Relaxed surfaces of Sr3Ba3Sc2Ir2O12 (R32)

Miller indices refer to the conventional cell with roughly a = 9.9 Å, c = 11.3 Å. A slab's termination, or an adsorbate's site, needn't be the most stable one. Unless it was free, the lattice is the bulk crystal's, which may come from another functional.

A (11-20) slab (9 Ba, 6 Ir, 36 O, 6 Sc and 9 Sr atoms), relaxed in r2SCAN with the first 22 atoms held:
66
Lattice="6.8644 0 0 -0.7122 9.4258 0 0 0 29.4155" pbc="T T F"
Ba 5.74 2.974 12.878
Ba 0.413 6.451 12.878
O 0.925 1.116 13.111
O 5.227 8.31 13.111
Ba 3.432 0 13.409
O 1.214 4.171 13.803
O 4.938 5.254 13.803
O 3.462 2.704 14.076
O 2.69 6.722 14.076
Sc 0 0 14.715
Ir 1.53 2.344 14.715
Sc 3.076 4.713 14.715
Ir 4.622 7.082 14.715
O 6.42 2.01 15.374
O -0.267 7.416 15.374
O 1.881 0.492 15.659
O 4.271 8.934 15.659
Sr -0.356 4.713 16.047
O 2.14 3.567 16.264
O 4.012 5.859 16.264
Sr 4.221 1.726 16.537
Sr 1.932 7.7 16.537
Ba 0.595 1.806 8.021
Ba 5.557 7.62 8.021
O 5.569 3.663 8.222
O 0.583 5.763 8.222
Ba 3.076 4.713 8.452
O 5.365 0.501 8.89
O 0.788 8.925 8.89
O 2.944 2.081 9.156
O 3.208 7.345 9.156
Sc 3.432 0 9.674
Ir 4.93 2.378 9.739
Sc -0.356 4.713 9.732
Ir 1.223 7.047 9.739
O 0.064 2.666 10.376
O 6.088 6.76 10.376
O 4.562 4.231 10.661
O 1.591 5.195 10.661
Sr 0 0 11.098
O 4.322 1.138 11.279
O 1.83 8.288 11.279
Sr 2.301 2.964 11.565
Sr 3.851 6.461 11.565
Ba 0.769 1.767 17.842
Ba 5.383 7.659 17.842
O 5.618 3.616 18.132
O 0.534 5.809 18.132
Ba 3.076 4.713 18.331
O 5.348 0.525 18.79
O 0.804 8.9 18.79
O 3.092 2.017 19.035
O 3.06 7.408 19.035
Sc 3.432 0 19.743
Ir 5.036 2.345 19.72
Ir 1.116 7.081 19.72
Sc -0.356 4.713 19.841
O 0.164 2.62 20.388
O 5.988 6.806 20.388
O 4.584 4.22 20.639
O 1.568 5.206 20.639
Sr 0 0 20.823
O 4.412 1.073 21.223
Sr 2.501 2.95 21.234
Sr 3.652 6.476 21.234
O 1.741 8.353 21.223

A (05-54) slab (21 Ba, 14 Ir, 84 O, 14 Sc and 21 Sr atoms), relaxed in r2SCAN:
154
Lattice="9.9564 0 0 0 22.0024 0 0 0 26.2938" pbc="T T F"
O 6.558 1.594 8.134
O 5.811 4.507 8.364
Ba 8.134 12.596 8.417
O 8.474 17.855 8.419
Ba 8.042 3.454 8.513
O 8.639 10.128 8.505
O 5.42 11.638 8.47
O 4.375 15.158 8.545
O 1.09 20.825 8.465
Sr 1.873 1.189 8.585
Ba 3.623 8.151 8.73
Ir 5.051 2.575 8.886
O 9.901 6.523 8.939
Sc 9.787 8.439 8.875
Sc 0.046 19.009 8.934
Sr 6.576 18.961 8.937
Ir 5.092 13.318 9.093
O 4.197 0.755 9.195
Sr 2.07 15.06 9.214
O 1.456 9.475 9.448
O 1.064 17.221 9.393
O 8.412 20.412 9.489
O 9.523 1.47 9.56
O 3.319 3.726 9.627
O 5.786 7.288 9.736
O 0.418 12.695 9.752
O 6.523 14.531 9.849
O 4.296 17.936 9.853
Ba 3.257 20.379 9.874
Sc 4.887 5.054 10.008
Sr 6.683 9.673 10.067
Sr 6.925 0.352 10.197
Ir 9.767 10.697 10.217
Ba 8.691 16.077 10.164
Ir 0.069 21.5 10.194
Sr 1.354 4.986 10.259
Sc 5.065 16.056 10.281
Ba 2.873 11.601 10.477
O 5.814 3.256 10.598
O 3.248 6.561 10.6
O 4.141 14.089 10.731
O 9.116 8.794 10.754
O 0.663 19.639 10.914
O 1.625 0.566 11.045
O 4.238 9.511 11.028
O 8.16 11.718 10.992
O 6.642 17.338 10.969
Ba 8.06 6.372 11.098
O 5.717 20.35 11.139
O 9.036 3.876 11.178
Sc 0.017 1.941 11.539
Ir 4.837 7.592 11.544
O 0.941 14.887 11.48
Ba 3.714 1.9 11.62
Sr 1.835 17.602 11.623
Ir 5.06 18.459 11.715
Sc 9.847 13.104 11.801
O 9.06 0.099 11.913
Sr 1.693 8.409 11.9
O 5.559 5.682 12.026
O 0.764 11.132 12.025
Sr 6.277 13.06 11.995
Ba 8.161 19.441 12.019
O 1.536 3.302 12.247
O 4.366 16.564 12.231
O 6.387 8.61 12.438
O 0.613 6.343 12.48
O 8.287 14.292 12.542
O 3.448 19.591 12.46
O 5.938 0.778 12.722
Sr 6.825 3.372 12.807
O 9.284 17.234 12.753
O 3.847 11.74 12.929
Ir 9.925 4.404 12.998
Sc 4.806 9.89 13.147
Ba 8.512 9.89 13.147
Ba 3.146 14.47 13.079
Sr 1.41 20.891 13.147
Sc 5.044 20.891 13.147
Ba 3.146 5.311 13.215
Ir 9.925 15.377 13.295
O 3.847 8.041 13.365
O 9.284 2.546 13.541
Sr 6.825 16.409 13.487
O 5.938 19.002 13.572
O 3.448 0.189 13.833
O 8.287 5.489 13.751
O 0.613 13.437 13.813
O 6.387 11.171 13.856
O 1.536 16.479 14.046
O 4.366 3.217 14.063
Ba 8.161 0.34 14.274
Sr 6.277 6.72 14.299
O 0.764 8.649 14.268
O 5.559 14.099 14.267
Sr 1.693 11.372 14.393
O 9.06 19.682 14.381
Sc 9.847 6.676 14.493
Ir 5.06 1.322 14.579
Sr 1.835 2.179 14.671
Ir 4.837 12.188 14.75
Ba 3.714 17.88 14.674
O 0.941 4.894 14.813
Sc 0.017 17.839 14.755
O 9.036 15.905 15.115
Ba 8.06 13.408 15.195
O 1.625 19.215 15.249
O 5.717 21.433 15.155
O 6.642 2.442 15.324
O 8.16 8.062 15.302
O 4.238 10.27 15.266
O 0.663 0.142 15.38
O 9.116 10.987 15.54
O 4.141 5.691 15.562
O 3.248 13.219 15.694
O 5.814 16.525 15.696
Ba 2.873 8.179 15.817
Sc 5.065 3.725 16.013
Sr 1.354 14.794 16.035
Ba 8.691 3.704 16.13
Ir 9.767 9.084 16.076
Sr 6.925 19.428 16.097
Ir 0.069 20.283 16.1
Sr 6.683 10.107 16.227
Sc 4.887 14.726 16.286
O 4.296 1.845 16.441
O 6.523 5.249 16.445
Ba 3.257 21.404 16.42
O 0.418 7.085 16.542
O 5.786 12.492 16.557
O 3.319 16.054 16.667
O 9.523 18.311 16.733
O 1.456 10.305 16.845
O 8.412 21.371 16.805
O 1.064 2.559 16.901
Sr 2.07 4.72 17.08
O 4.197 19.025 17.099
Ir 5.092 6.462 17.201
Sc 0.046 0.772 17.359
Sr 6.576 0.82 17.357
Sc 9.787 11.341 17.418
O 9.901 13.258 17.354
Ir 5.051 17.206 17.407
Ba 3.623 11.629 17.563
O 4.375 4.622 17.749
Sr 1.873 18.592 17.708
O 5.42 8.143 17.824
O 8.639 9.652 17.789
Ba 8.042 16.327 17.781
O 1.09 20.958 17.828
O 8.474 1.925 17.874
Ba 8.134 7.184 17.877
O 5.811 15.273 17.93
O 6.558 18.187 18.16

A (10-11) slab (6 Ba, 4 Ir, 24 O, 4 Sc and 6 Sr atoms), relaxed in r2SCAN with the first 17 atoms held:
44
Lattice="6.8644 0 0 -0.3561 6.8552 0 0 0 28.8069" pbc="T T F"
O 3.106 1.948 11.931
Ir 1.174 1.236 12.108
O 6.064 0.528 12.319
O 0.858 3.154 12.809
Sr 3.508 6.343 12.913
O 4.582 3.899 13.596
Sc 2.72 2.865 13.829
Ba 0.057 5.394 13.829
O 1.784 0.952 14.062
Sr 6.152 1.897 14.745
O 2.334 4.71 14.849
O 4.871 6.502 15.339
Ir 4.266 4.494 15.549
O 3.656 2.527 15.727
O 6.241 4.245 16.245
Ba 2.72 0.198 16.354
O 0.213 1.181 16.959
O 2.776 5.214 8.027
Sr 6.096 2.384 8.186
O 5.427 0.13 8.719
Ir 4.434 4.958 8.85
O 3.939 2.977 9.015
Ba 2.954 0.62 9.292
O 6.478 4.561 9.489
O 0.579 1.594 10.108
Sr 1.873 3.97 10.289
Sc 6.168 6.449 10.38
O 4.376 5.405 10.812
Ba 5.356 2.958 11.357
O 1.231 6.157 11.408
Sr 1.612 3.609 17.181
Sc 5.776 6.085 17.192
O 3.917 5.079 17.538
Ba 5.067 2.679 18.277
O 0.804 5.773 18.328
O 2.759 1.588 18.691
Ir 0.829 0.858 18.947
O 5.761 0.074 19.155
O 0.584 2.92 19.616
Sr 3.147 6.027 19.616
Sc 2.308 2.397 20.488
O 3.654 3.821 20.522
Ba 6.572 5.24 20.715
O 1.671 0.433 20.848

A (12-32) slab (12 Ba, 8 Ir, 48 O, 8 Sc and 12 Sr atoms), relaxed in r2SCAN with the first 33 atoms held:
88
Lattice="9.4526 0 0 -0.5172 12.0823 0 0 0 27.1977" pbc="T T F"
Ba 3.951 0.639 11.497
O 8.767 9.617 11.799
Sr 6.498 10.678 11.791
O 2.361 10.394 11.86
Ir 1.47 2.689 12.176
Ir 1.187 8.72 12.16
Ba 5.368 6.751 12.538
O 0.009 7.005 12.496
O 3.034 7.868 12.531
O 9.077 2.039 12.838
Sr 8.418 4.751 12.823
O 5.73 4.031 12.964
Sr 0.368 11.716 13.3
O 1.654 4.362 13.445
O 4.506 11.549 13.541
Sc 3.692 3.653 13.578
Sc 3.433 9.695 13.578
O 2.649 1.762 13.657
O 5.466 9.036 13.748
Ba 6.743 1.632 13.879
O 1.401 9.301 14.132
Ba 8.16 8.619 14.318
O 7.552 11.328 14.287
O 4.041 5.515 14.619
Sr 1.772 6.575 14.611
O 7.087 6.292 14.68
Ir 5.914 4.618 14.981
Ir 5.679 10.669 14.996
O 4.735 2.902 15.316
Ba 0.641 2.649 15.358
O 7.76 3.766 15.351
Sr 3.692 0.649 15.643
O 3.833 10.019 15.658
Sc 4.043 5.952 8.132
O 4.726 7.898 8.135
O 5.872 5.177 8.223
Ba 6.456 9.813 8.224
O 2.381 4.919 8.312
Ba 8.445 4.855 8.523
O 7.955 7.626 8.715
O 4.625 1.737 9.115
Sr 2.43 2.732 9.206
O 7.463 2.579 9.305
Ir 6.134 6.901 9.4
Ir 6.323 0.818 9.486
O 7.711 11.887 9.702
Ba 0.51 10.782 9.776
O 4.811 11.059 9.779
O 4.314 6.195 10.135
O 1.021 8.204 10.15
Sr 3.679 8.867 10.192
Sr 5.593 3.798 10.377
O 6.362 8.529 10.646
Sc 8.671 1.697 10.698
O 0.323 3.571 10.664
O 7.408 5.892 10.733
Sc 8.433 7.792 10.713
O 1.276 1.023 10.88
Ba 1.929 5.741 10.963
O 6.755 1.098 11.393
O 3.328 3.372 11.475
O 0.402 12.042 15.79
Sr 5.104 7.708 16.234
O 6.329 0.282 16.301
Sc 8.109 5.599 16.438
O -0.262 7.447 16.385
O 0.718 4.902 16.511
O 6.792 9.741 16.543
Sc 7.87 11.644 16.481
Ba 1.538 9.667 16.754
O 6.113 5.144 16.978
O 2.808 7.133 16.982
Sr 6.658 2.552 17.148
Ba 3.534 4.482 17.137
O 8.775 1.524 17.458
Ir 1.264 0.569 17.667
O 2.206 2.31 17.674
Ir 0.949 6.503 17.758
O 2.572 11.833 17.884
O -0.466 10.87 17.96
Ba 4.774 10.78 18.236
Sr 8.228 8.557 18.431
O 8.58 5.84 18.451
O 4.725 8.345 18.73
Sr 0.544 3.764 18.797
Sc 3.013 7.408 19.01
O 1.187 8.203 18.976
O 2.228 5.517 19.149
